Relaxed point defects in Sn4ZrLuGaO13 (C2/m)

Each is one defect in a periodic cell, named by the atoms that it adds and removes. Nearby atoms may have rearranged, and its site needn't be the most stable one. Unless it was free, the lattice is the bulk crystal's, which may come from another functional.

Ga in place of one O atom (Ga7Lu6O77Sn24Zr6, charge +2, atomic moments summing to 0.8 μB), loosely relaxed in r2SCAN:
120
Lattice="0 -9.6457 0 -3.5717 -4.8229 -12.3553 12.915 -4.8229 0.0532" pbc="T T T"
Sn 9.332 -9.645 -12.254
Sn 9.348 -16.067 -12.244
Sn 9.348 -12.869 -12.245
O 0.411 -12.85 -11.881
O 0.473 -9.645 -11.923
O 0.411 -6.442 -11.882
O 7.399 -16.073 -11.405
O 7.399 -12.864 -11.405
O 7.442 -9.645 -11.298
O -2.941 -12.854 -11.185
O -2.941 -6.438 -11.185
O -2.977 -9.645 -11.13
Ga 0.711 -14.469 -10.994
Ga 0.7 -11.24 -10.981
Ga 0.7 -8.05 -10.978
Sn 6.21 -11.262 -10.877
Sn 6.21 -8.029 -10.877
Sn 6.234 -14.469 -10.839
O 4.971 -16.07 -10.398
O 2.471 -14.47 -10.384
O 4.971 -12.867 -10.4
O 2.466 -11.257 -10.377
O 4.981 -9.645 -10.387
O 2.467 -8.034 -10.376
O -0.538 -11.219 -9.589
O -0.538 -8.073 -9.588
O -0.511 -4.824 -9.592
Sn 3.258 -12.865 -9.262
Sn 3.246 -9.646 -9.278
Sn 3.259 -6.427 -9.26
Lu -2.067 -12.84 -9.225
Lu -2.069 -6.452 -9.223
Lu -2.186 -9.645 -9.112
O 6.994 -11.299 -8.981
O 6.994 -7.992 -8.981
O 7.038 -14.469 -8.94
O 9.59 -9.646 -8.624
O 9.537 -16.132 -8.492
O 9.536 -12.805 -8.49
O 1.528 -12.856 -8.203
O 3.952 -11.243 -8.156
O 1.529 -9.646 -8.2
O 3.953 -8.05 -8.154
O 1.527 -6.437 -8.202
O 3.942 -14.469 -8.142
Zr 7.745 -9.645 -8.066
Zr 7.671 -16.07 -7.75
Zr 7.668 -12.869 -7.752
Sn 0.326 -11.249 -7.579
Sn 0.326 -8.044 -7.578
Sn 0.334 -4.824 -7.581
O -0.91 -12.863 -7.304
O -0.911 -9.647 -7.283
O -0.911 -6.43 -7.303
O 5.839 -12.847 -6.694
O 5.84 -6.445 -6.693
O 5.896 -9.646 -6.648
O 8.225 -14.469 -6.539
O 8.137 -11.126 -6.516
O 8.14 -8.166 -6.52
Sn 4.661 -14.469 -6.178
Sn 4.567 -11.292 -6.198
Sn 4.57 -8 -6.194
O 1.138 -11.254 -5.727
O 3.483 -9.646 -5.653
O 1.138 -8.039 -5.726
O 1.111 -4.823 -5.719
O 3.469 -12.888 -5.604
O 3.468 -6.404 -5.606
Ga 7.034 -9.662 -5.163
O 10.38 -16.027 -5.013
O 10.385 -12.918 -5.015
O 10.328 -9.645 -4.971
Sn 9.22 -11.331 -4.769
Sn 9.21 -7.966 -4.767
Sn 9.08 -14.471 -4.701
Zr 1.656 -9.646 -4.502
Zr 1.645 -6.428 -4.497
Zr 1.645 -3.219 -4.497
O 5.566 -11.174 -4.292
O 5.558 -8.113 -4.285
O 5.448 -4.821 -4.237
O 7.896 -12.842 -4.134
O 7.892 -6.451 -4.134
O -0.161 -9.648 -3.656
O -0.195 -6.434 -3.681
O -0.194 -3.215 -3.678
O 2.336 -11.25 -3.322
O 2.335 -8.043 -3.322
O 2.319 -4.824 -3.324
Sn 6.096 -12.859 -3.123
Sn 6.093 -6.43 -3.121
Lu 11.531 -12.873 -3.028
Lu 11.532 -9.648 -3.015
Lu 11.528 -6.423 -3.029
O 9.895 -14.469 -2.711
O 9.878 -11.239 -2.729
Sn 5.987 -9.642 -2.721
O 9.874 -8.057 -2.729
O 4.362 -6.462 -1.975
O 6.89 -4.822 -2.007
O 4.363 -3.183 -1.978
O 6.908 -11.33 -1.899
O 6.908 -7.958 -1.896
O 4.259 -9.646 -1.791
Sn 3.154 -4.822 -1.465
Sn 3.033 -11.279 -1.402
Sn 3.032 -8.012 -1.402
Ga 8.622 -4.823 -1.351
Ga 8.673 -11.267 -1.304
Ga 8.673 -8.025 -1.302
O 12.265 -12.853 -1.024
O 12.289 -9.646 -1.028
O 12.264 -6.438 -1.024
O 1.872 -9.646 -0.86
O 1.922 -6.39 -0.854
O 1.921 -3.255 -0.855
O 8.94 -12.881 -0.421
O 8.924 -9.646 -0.414
O 8.942 -6.409 -0.421

Ga in place of one O atom (Ga7Lu6O77Sn24Zr6, charge +4, atomic moments summing to 0.7 μB), loosely relaxed in r2SCAN:
120
Lattice="0 -9.6457 0 -3.5717 -4.8229 -12.3553 12.915 -4.8229 0.0532" pbc="T T T"
Sn -3.513 -4.823 -12.265
O 0.429 -12.858 -11.871
O 0.398 -9.646 -11.89
O 0.429 -6.434 -11.871
O 7.434 -16.084 -11.495
O 7.434 -12.853 -11.495
O 7.443 -9.646 -11.437
O -2.993 -9.646 -11.283
O -2.943 -12.81 -11.179
O -2.943 -6.482 -11.179
Ga 0.736 -14.468 -10.956
Ga 0.729 -11.249 -11.003
Ga 0.729 -8.043 -11.003
Sn 6.283 -14.468 -10.918
Sn 6.273 -11.254 -10.889
Sn 6.273 -8.037 -10.889
O 5.037 -16.076 -10.425
O 2.523 -14.469 -10.413
O 5.037 -12.86 -10.425
O 5.013 -9.645 -10.407
O 2.459 -11.242 -10.32
O 2.459 -8.049 -10.319
O -0.528 -4.822 -9.566
O -0.486 -11.193 -9.532
O -0.486 -8.096 -9.532
Lu -2.161 -9.645 -9.424
Sn 3.355 -12.883 -9.291
Sn 3.315 -9.646 -9.259
Sn 3.355 -6.409 -9.291
Lu -2.157 -12.85 -9.169
Lu -2.158 -6.439 -9.169
O 7.102 -14.468 -9.032
O 7.069 -11.269 -9.001
O 7.069 -8.021 -9.002
O 9.552 -9.645 -8.569
O 9.637 -15.999 -8.478
O 9.638 -12.937 -8.477
O 4.021 -14.468 -8.165
O 1.608 -12.974 -8.241
O 1.45 -9.645 -8.172
O 1.608 -6.317 -8.241
O 3.893 -11.252 -8.119
O 3.893 -8.04 -8.119
Zr 7.701 -16.061 -7.802
Zr 7.701 -12.875 -7.801
Zr 7.672 -9.645 -7.818
Sn 0.537 -11.395 -7.704
Sn 0.537 -7.896 -7.704
Sn 0.302 -4.822 -7.581
O -0.866 -12.804 -7.304
O -0.866 -6.486 -7.304
O 5.865 -12.858 -6.709
O 5.853 -9.646 -6.706
O 5.865 -6.433 -6.709
O 8.255 -11.258 -6.586
O 8.255 -8.032 -6.587
O 8.159 -14.468 -6.52
Sn 4.667 -14.468 -6.174
Sn 4.688 -11.265 -6.167
Sn 4.688 -8.025 -6.167
O 1.073 -11.217 -5.784
O 1.073 -8.075 -5.783
Ga -1.435 -9.645 -5.693
O 1.073 -4.822 -5.72
O 3.462 -12.855 -5.624
O 3.47 -9.646 -5.64
O 3.461 -6.435 -5.624
O 10.289 -15.889 -5.053
O 10.289 -13.048 -5.053
O 10.285 -9.645 -5.05
Sn 9.024 -11.225 -4.746
Sn 9.024 -8.064 -4.747
Sn 8.774 -14.468 -4.601
Zr 1.762 -9.645 -4.539
Zr 1.64 -6.429 -4.509
Zr 1.64 -3.215 -4.509
O 5.375 -11.245 -4.192
O 5.374 -8.045 -4.191
O 5.461 -4.822 -4.221
O 7.814 -12.774 -4.098
O -0.423 -9.646 -4.073
O 7.829 -9.645 -4.109
O 7.814 -6.515 -4.098
O -0.239 -6.51 -3.753
O -0.238 -3.135 -3.752
O 2.243 -11.225 -3.315
O 2.243 -8.066 -3.315
O 2.26 -4.823 -3.331
Lu 11.528 -9.645 -3.178
Sn 6.024 -12.841 -3.068
Sn 6.059 -9.645 -3.078
Sn 6.025 -6.448 -3.068
Lu 11.411 -12.847 -2.956
Lu 11.411 -6.445 -2.957
O 9.866 -11.272 -2.779
O 9.866 -8.019 -2.779
O 9.795 -14.469 -2.709
O 6.847 -11.252 -1.953
O 6.847 -8.038 -1.953
O 6.868 -4.822 -2.004
O 4.335 -9.646 -1.941
O 4.324 -6.428 -1.934
O 4.324 -3.218 -1.934
Ga 8.608 -11.25 -1.356
Sn 3.104 -11.246 -1.427
Sn 3.104 -8.046 -1.427
Ga 8.608 -8.041 -1.356
Sn 3.081 -4.823 -1.449
Ga 8.58 -4.823 -1.276
O 12.308 -9.646 -1.161
O 12.361 -12.926 -1.095
O 12.361 -6.365 -1.094
O 1.926 -6.436 -0.882
O 1.926 -3.21 -0.883
O 1.951 -9.646 -0.826
O 8.942 -9.646 -0.468
O 8.928 -12.849 -0.434
O 8.927 -6.443 -0.433
Sn -0.004 -6.442 -0.061
Sn -0.004 -3.204 -0.061

Zr in place of one O atom (Ga6Lu6O77Sn24Zr7, charge +2), loosely relaxed in r2SCAN:
120
Lattice="0 -9.6457 0 -3.5717 -4.8229 -12.3553 12.915 -4.8229 0.0532" pbc="T T T"
Sn -3.557 -11.256 -12.337
Sn -3.556 -8.036 -12.336
Sn -3.517 -4.823 -12.231
O 0.537 -12.875 -11.956
O 0.503 -9.645 -11.975
O 0.537 -6.417 -11.957
O 7.415 -16.076 -11.44
O 7.416 -12.861 -11.44
O 7.422 -9.646 -11.401
O -2.934 -12.829 -11.17
O -2.981 -9.647 -11.213
O -2.935 -6.463 -11.17
Ga 0.77 -11.251 -11.057
Ga 0.77 -8.04 -11.056
Ga 0.73 -14.469 -11
Sn 6.24 -14.469 -10.861
Sn 6.244 -11.261 -10.846
Sn 6.244 -8.03 -10.845
O 5.001 -16.068 -10.384
O 5.001 -12.868 -10.386
O 2.514 -11.275 -10.408
O 4.997 -9.646 -10.414
O 2.515 -8.016 -10.409
O 2.473 -14.469 -10.338
O -0.56 -11.283 -9.759
O -0.561 -8.006 -9.76
O -0.532 -4.823 -9.653
Lu -2.074 -9.644 -9.36
Sn 3.285 -9.646 -9.277
Lu -2.152 -12.862 -9.163
Sn 3.279 -12.855 -9.247
Lu -2.153 -6.426 -9.161
Sn 3.278 -6.437 -9.245
O 7.064 -14.468 -8.979
O 7.038 -11.273 -8.957
O 7.038 -8.018 -8.957
O 9.478 -9.644 -8.662
O 9.608 -16.002 -8.514
O 9.605 -12.932 -8.517
O 1.533 -9.644 -8.318
O 1.529 -12.83 -8.179
O 1.529 -6.462 -8.177
O 3.924 -14.469 -8.122
O 3.97 -11.25 -8.147
O 3.971 -8.042 -8.147
Zr 7.715 -16.061 -7.787
Zr 7.714 -12.875 -7.788
Zr 7.681 -9.646 -7.799
Sn 0.251 -11.267 -7.714
Sn 0.246 -8.024 -7.711
Sn 0.331 -4.823 -7.642
O -0.953 -6.326 -7.332
O -0.951 -3.319 -7.334
O 5.867 -12.883 -6.683
O 5.859 -9.646 -6.679
O 5.867 -6.409 -6.683
O 8.287 -11.261 -6.565
O 8.287 -8.029 -6.564
O 8.222 -14.47 -6.503
Sn 4.687 -11.275 -6.196
Sn 4.687 -8.017 -6.196
Sn 4.631 -4.823 -6.165
Zr -0.981 -9.652 -5.69
O 1.065 -4.823 -5.73
O 3.43 -12.833 -5.631
O 0.908 -11.085 -5.571
O 3.482 -9.646 -5.614
O 0.902 -8.21 -5.571
O 3.43 -6.46 -5.632
O 10.384 -15.891 -5.004
O 10.379 -13.044 -5.005
O 10.312 -9.646 -4.987
Sn 9.057 -11.23 -4.724
Sn 9.053 -8.065 -4.723
Sn 8.858 -14.468 -4.6
Zr 1.567 -6.444 -4.554
Zr 1.566 -3.202 -4.553
Zr 1.895 -9.647 -4.363
O 5.402 -11.255 -4.223
O 5.404 -8.036 -4.223
O 5.441 -4.823 -4.223
O 7.85 -12.795 -4.089
O 7.84 -9.647 -4.105
O 7.852 -6.497 -4.087
O -0.318 -9.648 -3.73
O -0.266 -6.498 -3.683
O -0.268 -3.145 -3.683
O 2.293 -11.32 -3.274
O 2.294 -7.972 -3.275
O 2.205 -4.824 -3.339
Sn 6.03 -12.848 -3.09
Sn 6.058 -9.646 -3.11
Lu 11.516 -9.645 -3.086
Sn 6.031 -6.444 -3.089
Lu 11.405 -12.832 -2.852
Lu 11.399 -6.46 -2.849
O 9.797 -14.467 -2.672
O 9.844 -11.259 -2.729
O 9.842 -8.036 -2.729
O 6.835 -11.253 -1.963
O 4.303 -9.646 -2.037
O 6.835 -8.039 -1.963
O 4.334 -6.42 -1.965
O 6.862 -4.822 -2.002
O 4.333 -3.227 -1.966
Sn 3.08 -4.824 -1.483
Sn 3.125 -11.263 -1.411
Sn 3.125 -8.029 -1.412
Ga 8.577 -11.246 -1.323
Ga 8.576 -8.047 -1.322
Ga 8.557 -4.822 -1.252
O 12.307 -9.646 -1.084
O 12.339 -12.902 -1.013
O 12.34 -6.39 -1.013
O 1.948 -9.646 -0.85
O 1.941 -6.428 -0.841
O 1.942 -3.219 -0.841
O 8.918 -12.846 -0.416
O 8.9 -9.646 -0.427
O 8.921 -6.444 -0.419

Zr in place of one O atom (Ga6Lu6O77Sn24Zr7, charge +4), loosely relaxed in r2SCAN:
120
Lattice="0 -9.6457 0 -3.5717 -4.8229 -12.3553 12.915 -4.8229 0.0532" pbc="T T T"
Sn -3.548 -4.818 -12.272
O 0.48 -12.878 -11.911
O 0.486 -6.408 -11.917
O 0.36 -9.645 -11.842
O 7.393 -16.078 -11.51
O 7.395 -12.861 -11.511
O 7.406 -9.641 -11.457
O -3.114 -9.643 -11.274
O -3.019 -12.785 -11.142
O -3.03 -6.495 -11.144
Ga 0.723 -14.468 -10.959
Ga 0.832 -11.28 -11.046
Ga 0.824 -8.004 -11.038
Sn 6.259 -14.472 -10.907
Sn 6.264 -11.266 -10.881
Sn 6.254 -8.022 -10.875
O 2.497 -14.478 -10.355
O 2.56 -11.262 -10.393
O 2.558 -8.045 -10.396
O 5.052 -16.06 -10.33
O 5.063 -12.878 -10.336
O 5.064 -9.649 -10.349
O -0.457 -11.299 -9.658
Lu -1.841 -9.641 -9.704
O -0.486 -7.974 -9.685
O -0.569 -4.819 -9.585
Sn 3.322 -12.88 -9.253
Sn 3.337 -9.65 -9.25
Sn 3.297 -6.431 -9.239
Lu -2.125 -12.833 -9.145
Lu -2.132 -6.453 -9.15
O 7.21 -14.469 -9.021
O 7.173 -11.297 -9.022
O 7.17 -7.988 -9.018
O 9.573 -9.638 -8.579
O 1.529 -9.653 -8.302
O 9.914 -15.796 -8.187
O 9.889 -13.132 -8.201
O 1.558 -12.889 -8.241
O 1.521 -6.457 -8.235
O 3.979 -14.478 -8.119
O 3.973 -11.267 -8.127
O 3.98 -8.038 -8.128
Zr 7.647 -16.082 -7.787
Zr 7.655 -12.85 -7.795
Zr 7.717 -9.643 -7.811
Sn 0.441 -11.28 -7.647
Sn 0.346 -8.061 -7.603
Sn 0.346 -4.837 -7.594
O -0.868 -12.828 -7.296
O -0.906 -6.433 -7.286
O 5.925 -12.875 -6.721
O 5.905 -9.645 -6.711
O 5.925 -6.418 -6.718
Zr 10.439 -14.466 -6.621
O 8.306 -11.274 -6.618
O 8.31 -8.011 -6.619
O 8.298 -14.466 -6.45
Sn 4.668 -14.467 -6.16
Sn 4.682 -11.245 -6.165
Sn 4.676 -8.048 -6.164
O 1.188 -11.242 -5.772
O 1.206 -8.039 -5.762
O 1.161 -4.819 -5.749
O 3.529 -12.858 -5.615
O 3.494 -9.648 -5.644
O 3.531 -6.431 -5.614
O 10.172 -15.882 -5.09
O 10.169 -13.049 -5.09
O 10.261 -9.641 -5.047
Sn 9.012 -11.221 -4.735
Sn 9.011 -8.064 -4.733
Zr 1.691 -9.64 -4.519
Zr 1.673 -6.432 -4.528
Zr 1.672 -3.208 -4.527
Sn 8.645 -14.465 -4.331
O 5.365 -11.24 -4.191
O 5.364 -8.048 -4.191
O 5.478 -4.821 -4.215
O 7.732 -12.726 -4.122
O 7.799 -9.642 -4.133
O 7.73 -6.559 -4.125
O -0.294 -9.642 -3.953
O -0.222 -6.463 -3.794
O -0.22 -3.177 -3.791
O 2.273 -11.249 -3.295
O 2.274 -8.038 -3.291
O 2.301 -4.818 -3.32
Lu 11.512 -9.643 -3.183
Lu 11.505 -12.873 -3.08
Sn 6.04 -9.643 -3.069
Lu 11.506 -6.412 -3.081
Sn 5.979 -12.823 -3.046
Sn 5.978 -6.464 -3.047
O 9.858 -11.303 -2.787
O 9.858 -7.981 -2.787
O 9.819 -14.466 -2.651
O 6.96 -4.821 -2.091
O 6.841 -8.04 -1.95
O 6.84 -11.246 -1.949
O 4.319 -9.643 -1.947
O 4.33 -6.41 -1.875
O 4.328 -3.231 -1.879
Ga 8.609 -11.25 -1.363
Sn 3.089 -11.239 -1.419
Sn 3.088 -8.047 -1.418
Ga 8.61 -8.039 -1.362
Sn 3.053 -4.82 -1.428
O 12.288 -9.643 -1.179
Ga 8.603 -4.821 -1.198
O 12.329 -12.919 -1.121
O 12.325 -6.366 -1.121
O 1.935 -9.643 -0.781
O 1.912 -6.433 -0.839
O 1.911 -3.206 -0.84
O 8.917 -9.645 -0.462
O 8.867 -12.833 -0.387
O 8.869 -6.455 -0.388
Sn 12.866 -11.27 -0.034
Sn 12.866 -8.015 -0.035

Zr in place of one O atom (Ga6Lu6O77Sn24Zr7, charge +6), loosely relaxed in r2SCAN:
120
Lattice="0 -9.6457 0 -3.5717 -4.8229 -12.3553 12.915 -4.8229 0.0532" pbc="T T T"
Sn -3.518 -4.822 -12.277
O 0.439 -12.871 -11.871
O 0.441 -6.418 -11.872
O 0.302 -9.645 -11.816
O 7.432 -16.086 -11.518
O 7.432 -12.85 -11.519
O 7.435 -9.645 -11.47
O -3.094 -9.644 -11.305
O -2.985 -12.781 -11.143
O -2.986 -6.509 -11.143
Ga 0.804 -11.272 -11.041
Ga 0.804 -8.017 -11.042
Ga 0.751 -14.467 -10.941
Sn 6.319 -14.468 -10.941
Sn 6.3 -11.256 -10.895
Sn 6.3 -8.034 -10.895
O 2.566 -14.468 -10.449
O 5.123 -16.066 -10.343
O 5.122 -12.87 -10.343
O 2.518 -11.237 -10.343
O 5.079 -9.645 -10.348
O 2.518 -8.053 -10.343
Lu -1.888 -9.645 -9.711
O -0.409 -8.046 -9.55
O -0.553 -4.822 -9.552
O -0.41 -11.244 -9.549
Sn 3.39 -12.895 -9.31
Sn 3.351 -9.645 -9.258
Sn 3.39 -6.395 -9.31
Lu -2.128 -12.835 -9.147
Lu -2.128 -6.456 -9.147
O 7.249 -14.468 -9.034
O 7.186 -11.277 -9.024
O 7.187 -8.013 -9.024
O 9.616 -9.645 -8.522
O 1.642 -13.028 -8.29
O 1.643 -6.263 -8.289
O 9.959 -15.79 -8.181
O 4.073 -14.468 -8.171
O 9.963 -13.146 -8.181
O 1.438 -9.645 -8.204
O 3.888 -11.261 -8.115
O 3.89 -8.03 -8.116
Zr 7.584 -16.101 -7.8
Zr 7.583 -12.834 -7.8
Zr 7.734 -9.645 -7.776
Sn 0.653 -11.437 -7.709
Sn 0.653 -7.854 -7.708
Sn 0.307 -4.822 -7.563
O -0.819 -12.775 -7.301
O -0.819 -6.514 -7.301
O 5.884 -12.865 -6.733
O 5.878 -9.645 -6.731
O 5.885 -6.424 -6.733
Zr 10.259 -14.469 -6.578
O 8.309 -11.302 -6.628
O 8.308 -7.988 -6.627
O 8.271 -14.468 -6.438
Sn 4.649 -11.235 -6.155
Sn 4.65 -8.054 -6.155
Sn 4.618 -4.822 -6.167
O 1.118 -11.234 -5.797
O 1.117 -8.055 -5.796
O 3.444 -9.644 -5.668
O 1.13 -4.821 -5.74
O 3.48 -12.85 -5.645
O 3.48 -6.439 -5.645
O 10.132 -15.881 -5.05
O 10.246 -9.645 -5.056
O 10.13 -13.056 -5.05
Sn 8.994 -11.224 -4.728
Sn 8.994 -8.065 -4.727
Zr 1.664 -9.644 -4.501
Zr 1.645 -6.43 -4.501
Zr 1.645 -3.213 -4.5
Sn 8.591 -14.467 -4.205
O 7.681 -12.717 -4.176
O 5.319 -11.23 -4.187
O 7.77 -9.644 -4.165
O 5.32 -8.059 -4.188
O 7.683 -6.571 -4.173
O 5.424 -4.822 -4.218
O -0.304 -9.645 -3.942
O -0.235 -6.464 -3.783
O -0.235 -3.18 -3.781
O 2.274 -11.246 -3.313
O 2.273 -8.042 -3.313
O 2.299 -4.822 -3.333
Lu 11.484 -9.645 -3.174
Lu 11.488 -12.876 -3.067
Sn 5.955 -12.815 -3.066
Sn 6.035 -9.645 -3.068
Sn 5.956 -6.474 -3.066
Lu 11.487 -6.413 -3.066
O 9.834 -11.308 -2.783
O 9.835 -7.982 -2.782
O 9.831 -14.468 -2.598
O 7.025 -4.821 -2.182
O 6.832 -11.253 -1.962
O 6.833 -8.037 -1.962
O 4.326 -9.644 -1.922
O 4.339 -6.407 -1.853
O 4.34 -3.237 -1.852
Ga 8.594 -11.251 -1.354
Sn 3.095 -11.239 -1.42
Sn 3.095 -8.05 -1.421
Ga 8.594 -8.042 -1.354
Sn 3.051 -4.821 -1.436
O 12.295 -9.645 -1.189
Ga 8.601 -4.823 -1.155
O 12.341 -12.93 -1.12
O 12.341 -6.359 -1.12
O 1.917 -6.438 -0.865
O 1.917 -3.205 -0.864
O 1.941 -9.644 -0.804
O 8.921 -9.646 -0.456
O 8.852 -12.83 -0.366
O 8.85 -6.463 -0.366
Sn -0.032 -6.454 -0.114
Sn -0.032 -3.19 -0.114

Zr in place of one O atom (Ga6Lu6O77Sn24Zr7, charge +3, atomic moments summing to 0.8 μB), loosely relaxed in r2SCAN:
120
Lattice="0 -9.6457 0 -3.5717 -4.8229 -12.3553 12.915 -4.8229 0.0532" pbc="T T T"
Sn -3.555 -11.256 -12.348
Sn -3.555 -8.036 -12.347
Sn -3.503 -4.823 -12.221
O 0.485 -9.645 -11.971
O 0.514 -12.875 -11.948
O 0.514 -6.417 -11.948
O 7.429 -16.074 -11.444
O 7.429 -12.864 -11.444
O 7.442 -9.646 -11.395
O -2.916 -12.82 -11.161
O -2.975 -9.647 -11.223
O -2.917 -6.472 -11.16
Ga 0.77 -11.25 -11.062
Ga 0.77 -8.041 -11.061
Ga 0.729 -14.469 -10.994
Sn 6.253 -14.469 -10.868
Sn 6.265 -11.263 -10.854
Sn 6.264 -8.029 -10.853
O 5.013 -16.072 -10.39
O 5.012 -12.866 -10.393
O 2.507 -11.268 -10.391
O 5.014 -9.647 -10.428
O 2.507 -8.024 -10.392
O 2.476 -14.469 -10.342
O -0.524 -11.262 -9.711
O -0.525 -8.03 -9.71
O -0.521 -4.823 -9.62
Lu -2.087 -9.646 -9.364
Sn 3.298 -12.861 -9.255
Sn 3.319 -9.646 -9.287
Sn 3.297 -6.432 -9.254
Lu -2.148 -12.854 -9.147
Lu -2.148 -6.436 -9.145
O 7.076 -14.469 -8.983
O 7.052 -11.273 -8.96
O 7.052 -8.018 -8.96
O 9.507 -9.645 -8.627
O 9.621 -16 -8.488
O 9.62 -12.937 -8.49
O 1.566 -9.645 -8.283
O 1.556 -12.839 -8.168
O 1.555 -6.454 -8.167
O 3.94 -14.469 -8.13
O 3.97 -11.251 -8.15
O 3.971 -8.042 -8.15
Zr 7.712 -16.06 -7.781
Zr 7.712 -12.877 -7.781
Zr 7.683 -9.646 -7.796
Sn 0.325 -11.253 -7.727
Sn 0.322 -8.039 -7.724
Sn 0.332 -4.822 -7.633
O -0.904 -12.893 -7.32
O -0.905 -6.397 -7.319
O 5.86 -12.882 -6.682
O 5.858 -9.646 -6.682
O 5.859 -6.409 -6.682
O 8.283 -11.262 -6.562
O 8.283 -8.03 -6.561
O 8.215 -14.47 -6.498
Sn 4.685 -11.273 -6.195
Sn 4.685 -8.019 -6.195
Sn 4.621 -4.823 -6.166
Zr -1.066 -9.65 -5.67
O 1.043 -4.822 -5.726
O 3.413 -12.827 -5.636
O 0.845 -11.071 -5.619
O 3.461 -9.646 -5.631
O 0.843 -8.221 -5.619
O 3.413 -6.464 -5.635
O 10.384 -15.892 -5.007
O 10.382 -13.046 -5.008
O 10.304 -9.645 -4.999
Sn 9.052 -11.231 -4.72
Sn 9.05 -8.062 -4.719
Sn 8.846 -14.468 -4.596
Zr 1.553 -6.441 -4.548
Zr 1.552 -3.204 -4.548
Zr 1.879 -9.646 -4.392
O 5.393 -11.253 -4.223
O 5.394 -8.038 -4.223
O 5.437 -4.823 -4.227
O 7.845 -12.791 -4.089
O 7.838 -9.646 -4.107
O 7.846 -6.499 -4.088
O -0.344 -9.647 -3.761
O -0.277 -6.515 -3.686
O -0.278 -3.127 -3.687
O 2.27 -11.304 -3.295
O 2.271 -7.987 -3.296
O 2.186 -4.823 -3.348
Sn 6.026 -12.845 -3.092
Sn 6.055 -9.646 -3.11
Lu 11.514 -9.645 -3.105
Sn 6.026 -6.446 -3.092
Lu 11.375 -12.835 -2.833
Lu 11.371 -6.456 -2.831
O 9.781 -14.467 -2.673
O 9.838 -11.252 -2.728
O 9.837 -8.041 -2.728
O 6.827 -11.252 -1.961
O 4.293 -9.646 -2.042
O 6.827 -8.039 -1.961
O 4.321 -6.421 -1.973
O 6.857 -4.823 -2.008
O 4.32 -3.225 -1.974
Sn 3.071 -4.823 -1.487
Sn 3.114 -11.26 -1.421
Sn 3.114 -8.032 -1.421
Ga 8.57 -11.243 -1.32
Ga 8.569 -8.049 -1.32
Ga 8.547 -4.822 -1.245
O 12.31 -9.645 -1.1
O 12.349 -12.909 -1.011
O 12.35 -6.383 -1.011
O 1.937 -6.429 -0.853
O 1.937 -3.217 -0.853
O 1.948 -9.646 -0.848
O 8.931 -12.845 -0.42
O 8.901 -9.646 -0.424
O 8.934 -6.446 -0.423
